Relaxed structures from a DFT study of C on As's site at the Ga core of the 30° Shockley partial in GaAs (F-43m)

They can include metastable forms and reference structures, such as a clean host or a free molecule. Learned potentials proposed many of the starting structures, and made any amorphous part.

The defect in the dipole's cell (As287CGa288, net moment 1 μB), relaxed in r2SCAN:
576
Lattice="21.4436 -19.6645 0.9696 20.3312 19.6645 -0.8532 0 0 16.0337" pbc="T T T"
As 12.494 9.408 -0.361
Ga 28.731 10.215 -0.287
As 17.198 6.134 -0.183
Ga 26.468 6.931 -0.194
As 19.491 9.395 -0.165
As 26.432 9.383 -0.207
Ga 14.829 10.218 -0.235
Ga 21.809 10.206 -0.158
As 14.854 12.68 -0.212
Ga 24.117 13.474 -0.152
As 21.924 2.851 -0.068
Ga 17.266 3.683 -0.116
Ga 24.232 3.668 -0.091
As 24.159 6.12 -0.147
Ga 19.52 6.941 -0.15
As 21.806 12.661 -0.125
Ga 17.187 13.492 -0.136
As 17.246 15.948 -0.052
As 24.136 15.929 -0.078
Ga 31.272 3.607 0.01
Ga 19.579 16.779 -0.023
As 12.971 -0.457 0.143
Ga 15.217 0.414 0.055
Ga 22.033 0.399 0.052
Ga 26.873 -2.853 0.245
Ga 12.989 -2.919 0.288
As 29.294 -6.932 0.402
As 31.633 -3.578 0.391
Ga 10.732 -6.308 0.47
Ga 31.62 -6.065 0.497
As 10.759 -3.898 0.476
As 8.396 -7.014 0.594
Ga 6.1 -2.906 0.718
Ga 33.965 -2.772 0.846
As 6.136 -0.43 0.858
Ga 3.897 0.441 0.964
As 41.214 -0.423 1.097
As 34.139 -0.301 1.231
Ga 38.925 0.417 1.153
As 4.212 2.884 1.202
Ga 6.575 3.685 1.266
As 6.633 6.144 1.369
Ga 34.135 3.66 1.547
As 34.484 6.122 1.537
Ga 8.979 6.929 1.557
Ga 11.327 10.254 1.617
As 11.427 2.809 1.683
C 32.217 3.035 1.703
As 13.69 6.131 1.722
Ga 29.933 6.994 1.665
As 29.896 9.432 1.695
As 9.581 -0.623 1.764
Ga 13.745 3.675 1.799
As 27.639 6.129 1.793
Ga 16.019 6.947 1.806
As 16.001 9.405 1.783
As 22.965 9.387 1.843
Ga 18.328 10.214 1.837
Ga 25.276 10.198 1.805
As 25.265 12.65 1.834
As 18.44 2.858 1.913
As 25.389 2.855 1.919
Ga 20.755 3.671 1.924
Ga 27.688 3.667 1.857
As 20.684 6.123 1.864
Ga 22.998 6.934 1.856
As 18.34 12.671 1.87
Ga 20.661 13.487 1.891
As 30.169 -0.316 2.019
Ga 25.526 0.405 2.018
Ga 32.205 1.063 2.025
As 20.707 15.943 1.973
Ga 23.024 16.773 1.956
As 16.282 -0.415 2.115
As 23.226 -0.422 2.055
Ga 11.765 0.395 2.076
Ga 18.581 0.409 2.072
As 18.714 -16.786 2.204
Ga 21.028 -15.955 2.173
As 21.045 -3.689 2.193
Ga 16.412 -2.868 2.218
Ga 23.359 -2.872 2.195
As 21.101 -13.5 2.25
Ga 16.456 -12.712 2.311
Ga 23.422 -12.681 2.261
As 16.484 -10.25 2.335
As 23.452 -10.222 2.29
Ga 18.793 -9.422 2.291
Ga 25.778 -9.403 2.333
As 18.784 -6.964 2.275
As 25.782 -6.94 2.308
Ga 21.097 -6.144 2.259
As 14.119 -3.704 2.308
As 28.092 -3.636 2.29
Ga 30.429 -2.771 2.337
Ga 14.158 -6.159 2.352
Ga 28.111 -6.106 2.379
Ga 9.557 -3.012 2.408
As 30.448 -10.258 2.484
Ga 11.878 -9.441 2.467
As 11.864 -6.998 2.496
As 32.791 -6.933 2.534
Ga 7.238 -6.209 2.615
Ga 35.13 -6.136 2.743
As 7.252 -3.762 2.668
Ga 7.49 0.412 2.745
As 35.177 -3.67 2.819
Ga 37.535 -2.88 2.926
As 2.825 -0.426 2.974
Ga 0.54 0.421 3.032
As 37.753 -0.425 3.13
Ga 35.479 0.422 3.201
As 7.792 2.826 3.259
As 35.543 2.889 3.414
Ga 31.256 3.747 3.36
Ga 33.373 6.99 3.541
Ga 10.168 3.586 3.609
As 10.162 6.072 3.595
As 31.078 6.181 3.633
As 12.493 9.407 3.649
Ga 12.492 6.931 3.7
Ga 28.744 10.214 3.719
As 14.93 2.855 3.847
As 28.929 2.901 3.813
As 17.192 6.127 3.827
Ga 26.475 6.943 3.794
As 19.492 9.394 3.843
As 26.437 9.395 3.798
Ga 14.825 10.228 3.772
As 14.841 12.694 3.795
As 21.927 2.854 3.94
Ga 17.259 3.673 3.897
Ga 24.23 3.671 3.916
As 24.167 6.124 3.857
Ga 19.516 6.939 3.86
Ga 21.811 10.208 3.851
As 21.818 12.665 3.882
Ga 17.177 13.493 3.875
Ga 24.133 13.484 3.856
As 24.181 15.943 3.928
Ga 22.068 0.404 4.048
Ga 28.915 0.446 3.982
As 17.226 15.949 3.962
Ga 19.556 16.777 3.988
As 19.772 -0.417 4.067
As 26.65 -0.414 4.059
Ga 15.06 0.41 4.089
As 22.171 -16.783 4.17
Ga 17.526 -15.958 4.201
Ga 24.502 -15.954 4.183
As 17.581 -3.691 4.219
As 24.542 -3.686 4.222
Ga 19.882 -2.869 4.187
As 12.734 -0.436 4.199
As 17.626 -13.505 4.296
As 24.578 -13.498 4.268
Ga 19.938 -12.685 4.26
Ga 26.911 -12.686 4.332
As 19.96 -10.228 4.291
Ga 15.347 -9.417 4.348
Ga 22.278 -9.41 4.289
As 15.329 -6.967 4.34
As 22.268 -6.955 4.271
Ga 17.631 -6.144 4.28
Ga 24.59 -6.14 4.296
Ga 12.942 -2.886 4.301
Ga 26.862 -2.858 4.255
As 13.049 -10.241 4.437
As 26.947 -10.223 4.352
As 29.296 -6.933 4.41
As 31.659 -3.595 4.41
Ga 29.281 -9.408 4.46
Ga 10.673 -6.144 4.488
Ga 31.627 -6.079 4.503
As 10.638 -3.663 4.5
As 8.388 -7 4.605
Ga 6.17 -2.907 4.722
Ga 34.024 -2.86 4.838
As 6.412 -0.442 4.817
Ga 4.084 0.414 4.936
Ga 32.209 0.702 5.014
As 41.131 -0.422 5.119
As 34.327 -0.427 5.198
Ga 38.839 0.421 5.185
As 4.241 2.871 5.2
Ga 6.59 3.675 5.26
As 6.642 6.137 5.365
As 32.202 3.052 5.549
Ga 34.516 3.747 5.482
As 34.526 6.192 5.534
Ga 8.983 6.929 5.558
Ga 11.326 10.254 5.626
As 11.386 2.786 5.716
As 13.678 6.115 5.736
Ga 29.931 6.948 5.672
As 29.905 9.4 5.697
Ga 13.726 3.65 5.818
Ga 27.721 3.69 5.807
As 27.629 6.138 5.795
Ga 16.011 6.939 5.814
As 15.997 9.399 5.787
Ga 18.326 10.209 5.843
Ga 25.276 10.191 5.814
As 25.26 12.642 5.849
As 18.445 2.858 5.92
As 25.414 2.859 5.912
Ga 20.758 3.671 5.932
As 20.688 6.123 5.871
Ga 23.002 6.932 5.86
As 22.965 9.385 5.851
As 18.341 12.667 5.873
Ga 20.663 13.486 5.893
Ga 23.03 16.779 5.948
As 30.203 -0.36 5.961
Ga 18.599 0.408 6.045
Ga 25.498 0.408 6.05
As 20.713 15.943 5.968
As 16.306 -0.421 6.063
As 23.207 -0.419 6.078
As 18.674 -16.782 6.198
Ga 21.002 -15.957 6.176
As 21.046 -3.685 6.206
Ga 16.413 -2.874 6.211
Ga 23.359 -2.87 6.206
As 21.09 -13.502 6.258
Ga 16.493 -12.667 6.317
Ga 23.411 -12.679 6.269
As 16.502 -10.217 6.347
As 23.445 -10.223 6.297
Ga 18.809 -9.405 6.302
Ga 25.772 -9.408 6.344
As 18.789 -6.952 6.288
As 25.775 -6.948 6.316
Ga 14.162 -6.166 6.345
Ga 21.101 -6.138 6.27
As 14.121 -3.712 6.285
As 28.076 -3.66 6.295
Ga 30.404 -2.798 6.331
Ga 11.627 0.383 6.274
Ga 11.879 -9.451 6.439
As 11.866 -7.008 6.437
Ga 28.103 -6.123 6.388
As 30.448 -10.259 6.49
As 32.788 -6.935 6.549
Ga 7.233 -6.222 6.635
Ga 9.524 -3.011 6.626
As 7.227 -3.78 6.716
Ga 35.126 -6.142 6.769
As 35.168 -3.68 6.868
Ga 37.52 -2.876 6.947
As 2.859 -0.418 6.91
Ga 7.348 0.431 6.947
Ga 0.566 0.421 6.983
As 37.664 -0.413 7.176
As 9.516 -0.617 7.256
Ga 35.363 0.457 7.305
As 7.752 2.852 7.288
As 35.583 2.906 7.487
Ga 10.145 3.603 7.632
As 10.152 6.082 7.606
Ga 33.38 6.992 7.564
Ga 31.087 3.735 7.664
As 31.077 6.181 7.676
Ga 12.488 6.933 7.709
As 12.493 9.407 7.657
Ga 28.74 10.194 7.72
As 28.822 2.887 7.844
As 17.199 6.136 7.835
Ga 26.471 6.93 7.813
As 26.435 9.381 7.807
Ga 14.828 10.218 7.78
As 14.852 12.68 7.804
Ga 28.994 0.448 7.949
As 14.954 2.853 7.855
As 21.935 2.852 7.946
Ga 17.269 3.684 7.904
Ga 24.246 3.667 7.917
As 24.164 6.119 7.866
Ga 19.523 6.941 7.868
As 19.491 9.395 7.853
Ga 21.81 10.204 7.861
As 21.806 12.66 7.893
Ga 17.185 13.49 7.879
Ga 24.118 13.473 7.866
As 24.136 15.928 7.939
As 26.7 -0.412 8.044
As 17.246 15.946 7.961
Ga 19.577 16.778 7.991
As 19.733 -0.414 8.084
Ga 15.218 0.414 8.073
Ga 22.037 0.4 8.066
As 22.171 -16.783 8.161
Ga 17.565 -15.959 8.241
Ga 24.505 -15.958 8.176
As 17.565 -3.684 8.229
As 24.543 -3.686 8.229
Ga 19.871 -2.866 8.196
As 12.972 -0.458 8.161
As 17.629 -13.502 8.308
As 24.579 -13.502 8.266
Ga 19.941 -12.684 8.273
Ga 26.914 -12.698 8.333
As 19.965 -10.227 8.301
Ga 22.281 -9.41 8.3
As 22.271 -6.955 8.28
Ga 17.621 -6.139 8.29
Ga 24.591 -6.141 8.304
Ga 12.99 -2.92 8.305
Ga 26.861 -2.859 8.261
As 13.031 -10.222 8.446
As 26.947 -10.233 8.358
Ga 15.339 -9.412 8.36
As 15.315 -6.959 8.352
As 29.291 -6.94 8.421
As 31.641 -3.589 8.42
Ga 29.279 -9.414 8.468
Ga 10.733 -6.311 8.487
Ga 31.619 -6.072 8.514
As 10.759 -3.9 8.494
As 8.401 -7.03 8.607
Ga 6.101 -2.909 8.737
Ga 33.997 -2.804 8.872
As 6.135 -0.432 8.875
Ga 3.895 0.44 8.978
As 41.201 -0.421 9.103
Ga 38.907 0.415 9.159
As 4.205 2.883 9.218
As 34.144 -0.363 9.281
Ga 6.57 3.685 9.283
As 6.63 6.143 9.386
Ga 34.478 3.751 9.533
As 34.525 6.191 9.556
Ga 8.977 6.928 9.574
Ga 11.325 10.253 9.635
As 11.427 2.808 9.7
As 32.182 3.003 9.707
As 13.69 6.131 9.739
Ga 29.92 6.981 9.7
As 29.901 9.421 9.714
As 9.58 -0.625 9.782
Ga 13.745 3.674 9.816
As 27.631 6.13 9.814
Ga 16.019 6.949 9.823
As 16 9.406 9.8
Ga 25.282 10.193 9.823
As 18.45 2.859 9.931
As 25.398 2.853 9.936
Ga 20.769 3.67 9.944
Ga 27.695 3.677 9.882
As 20.69 6.122 9.881
Ga 23.006 6.93 9.874
As 22.97 9.384 9.86
Ga 18.327 10.215 9.854
As 25.267 12.646 9.851
As 18.338 12.671 9.887
Ga 20.659 13.487 9.907
As 30.047 -0.408 9.995
Ga 25.526 0.401 10.039
As 20.705 15.944 9.989
Ga 23.022 16.773 9.972
As 16.286 -0.414 10.133
As 23.226 -0.42 10.072
Ga 11.765 0.394 10.094
Ga 18.586 0.41 10.091
As 18.715 -16.789 10.221
Ga 21.028 -15.96 10.188
As 21.046 -3.685 10.209
Ga 16.414 -2.867 10.235
Ga 23.358 -2.871 10.212
As 21.097 -13.504 10.267
Ga 16.495 -12.67 10.33
Ga 23.417 -12.687 10.277
As 23.445 -10.23 10.307
Ga 18.809 -9.406 10.308
As 18.79 -6.953 10.292
As 25.765 -6.959 10.325
Ga 21.101 -6.138 10.275
As 14.12 -3.705 10.325
As 28.052 -3.681 10.306
Ga 30.371 -2.822 10.346
As 16.501 -10.22 10.352
Ga 25.77 -9.417 10.35
Ga 14.159 -6.16 10.37
Ga 28.09 -6.137 10.397
Ga 9.557 -3.015 10.425
Ga 32.169 0.667 10.412
As 30.446 -10.26 10.502
Ga 11.883 -9.448 10.486
As 11.865 -7.003 10.513
As 32.79 -6.935 10.554
Ga 7.244 -6.222 10.631
As 7.254 -3.771 10.685
Ga 35.132 -6.148 10.769
Ga 7.489 0.412 10.762
As 35.187 -3.691 10.852
Ga 37.542 -2.888 10.946
As 2.821 -0.425 10.986
Ga 0.535 0.421 11.042
As 37.781 -0.436 11.152
Ga 35.501 0.374 11.243
As 7.79 2.826 11.275
As 35.604 2.857 11.484
Ga 10.167 3.586 11.625
As 10.161 6.072 11.611
Ga 33.385 6.982 11.59
As 31.061 6.244 11.712
Ga 12.491 6.932 11.717
As 12.493 9.408 11.667
Ga 28.752 10.197 11.75
Ga 31.098 3.829 11.778
As 17.194 6.127 11.843
Ga 26.481 6.938 11.83
As 26.441 9.39 11.82
Ga 14.825 10.226 11.793
As 14.843 12.69 11.822
As 14.932 2.854 11.863
As 28.854 2.855 11.878
Ga 17.261 3.672 11.912
Ga 24.255 3.667 11.948
As 24.173 6.12 11.88
Ga 19.518 6.938 11.876
As 19.493 9.394 11.859
Ga 21.812 10.208 11.867
As 21.818 12.665 11.898
Ga 17.177 13.491 11.895
Ga 24.133 13.483 11.872
As 24.18 15.943 11.943
Ga 28.92 0.379 12.024
As 21.944 2.855 11.963
As 17.228 15.946 11.985
Ga 19.557 16.777 12.007
As 19.778 -0.415 12.087
As 26.635 -0.425 12.087
Ga 15.061 0.41 12.106
Ga 22.076 0.404 12.071
As 22.163 -16.783 12.192
Ga 17.564 -15.964 12.249
Ga 24.496 -15.955 12.201
As 17.582 -3.689 12.237
As 24.531 -3.694 12.24
Ga 19.884 -2.867 12.206
As 12.735 -0.437 12.216
As 17.632 -13.505 12.318
As 24.575 -13.5 12.285
Ga 19.941 -12.685 12.281
Ga 26.909 -12.687 12.349
As 19.962 -10.228 12.31
Ga 22.278 -9.412 12.307
As 22.265 -6.957 12.289
Ga 17.633 -6.142 12.298
Ga 24.584 -6.147 12.314
Ga 12.942 -2.887 12.318
Ga 26.848 -2.869 12.275
As 26.946 -10.226 12.369
Ga 15.35 -9.414 12.37
As 15.33 -6.965 12.359
As 29.296 -6.935 12.427
As 31.658 -3.583 12.42
As 13.052 -10.245 12.459
Ga 29.281 -9.409 12.478
Ga 10.674 -6.148 12.505
Ga 31.625 -6.065 12.518
As 10.639 -3.667 12.517
As 8.392 -7.013 12.625
Ga 6.17 -2.909 12.735
As 6.409 -0.442 12.832
Ga 34.039 -2.84 12.862
Ga 32.268 0.68 12.907
Ga 4.081 0.414 12.951
As 41.146 -0.423 13.138
Ga 38.861 0.421 13.207
As 4.24 2.872 13.217
As 34.385 -0.431 13.274
Ga 6.59 3.676 13.276
As 6.642 6.138 13.382
Ga 34.496 3.732 13.523
As 34.527 6.181 13.574
Ga 8.983 6.93 13.576
Ga 11.326 10.259 13.643
As 11.385 2.786 13.731
As 29.904 9.402 13.748
As 32.218 2.971 13.773
Ga 13.726 3.65 13.833
As 13.678 6.114 13.751
As 27.633 6.13 13.832
Ga 16.011 6.937 13.83
Ga 29.934 6.95 13.768
As 15.998 9.397 13.805
Ga 25.275 10.192 13.833
As 18.446 2.858 13.935
Ga 20.759 3.67 13.948
Ga 27.741 3.679 13.895
As 20.688 6.123 13.887
Ga 23.002 6.932 13.879
As 22.964 9.385 13.868
Ga 18.327 10.209 13.86
As 25.26 12.643 13.865
As 18.342 12.666 13.892
Ga 20.663 13.486 13.91
As 30.255 -0.345 13.992
As 25.428 2.857 13.965
As 20.714 15.943 13.987
Ga 23.031 16.779 13.965
As 16.307 -0.421 14.08
As 23.214 -0.419 14.105
Ga 18.599 0.408 14.062
Ga 25.51 0.405 14.085
Ga 21.002 -15.957 14.211
As 21.047 -3.685 14.226
Ga 16.413 -2.874 14.229
Ga 23.359 -2.87 14.228
As 18.678 -16.783 14.255
As 21.091 -13.502 14.28
Ga 16.49 -12.672 14.338
Ga 23.412 -12.679 14.289
As 23.445 -10.223 14.316
Ga 18.808 -9.407 14.32
As 18.789 -6.953 14.307
As 25.774 -6.949 14.333
Ga 21.101 -6.139 14.289
As 14.121 -3.712 14.303
As 28.074 -3.661 14.308
Ga 30.394 -2.777 14.333
Ga 11.626 0.384 14.289
As 16.502 -10.221 14.367
Ga 25.772 -9.408 14.361
Ga 14.162 -6.166 14.365
Ga 28.102 -6.122 14.401
As 30.449 -10.257 14.508
Ga 11.878 -9.452 14.463
As 11.866 -7.009 14.455
As 32.788 -6.927 14.564
Ga 7.232 -6.22 14.649
Ga 9.524 -3.011 14.641
As 7.226 -3.779 14.73
Ga 35.126 -6.135 14.793
As 35.167 -3.671 14.895
As 2.863 -0.418 14.929
Ga 37.521 -2.871 14.968
Ga 0.572 0.421 15.005
Ga 7.347 0.431 14.962
As 37.711 -0.414 15.206
As 9.515 -0.616 15.271
Ga 35.431 0.474 15.316
As 7.754 2.852 15.304
As 35.518 2.917 15.565
Ga 10.146 3.603 15.647
As 10.153 6.083 15.622
Ga 33.36 6.991 15.602
As 31.098 6.095 15.737
Ga 12.488 6.934 15.725
As 14.952 2.853 15.87
As 28.911 2.895 15.916
Ga 29.032 0.458 15.975
As 19.73 -0.416 16.102
As 26.731 -0.408 16.076
As 22.18 -16.783 16.187
Ga 24.511 -15.956 16.197
As 17.564 -3.686 16.247
As 24.551 -3.682 16.249
Ga 19.869 -2.867 16.215
Ga 17.512 -15.96 16.287
As 17.624 -13.506 16.329
As 24.582 -13.5 16.285
Ga 19.936 -12.686 16.293
As 19.963 -10.229 16.32
Ga 22.28 -9.409 16.318
As 22.274 -6.954 16.298
Ga 17.619 -6.141 16.309
Ga 24.595 -6.136 16.322
Ga 26.917 -12.695 16.351
As 26.949 -10.229 16.375
Ga 15.335 -9.417 16.38
As 15.314 -6.963 16.371
As 13.029 -10.224 16.466
Ga 29.281 -9.409 16.486
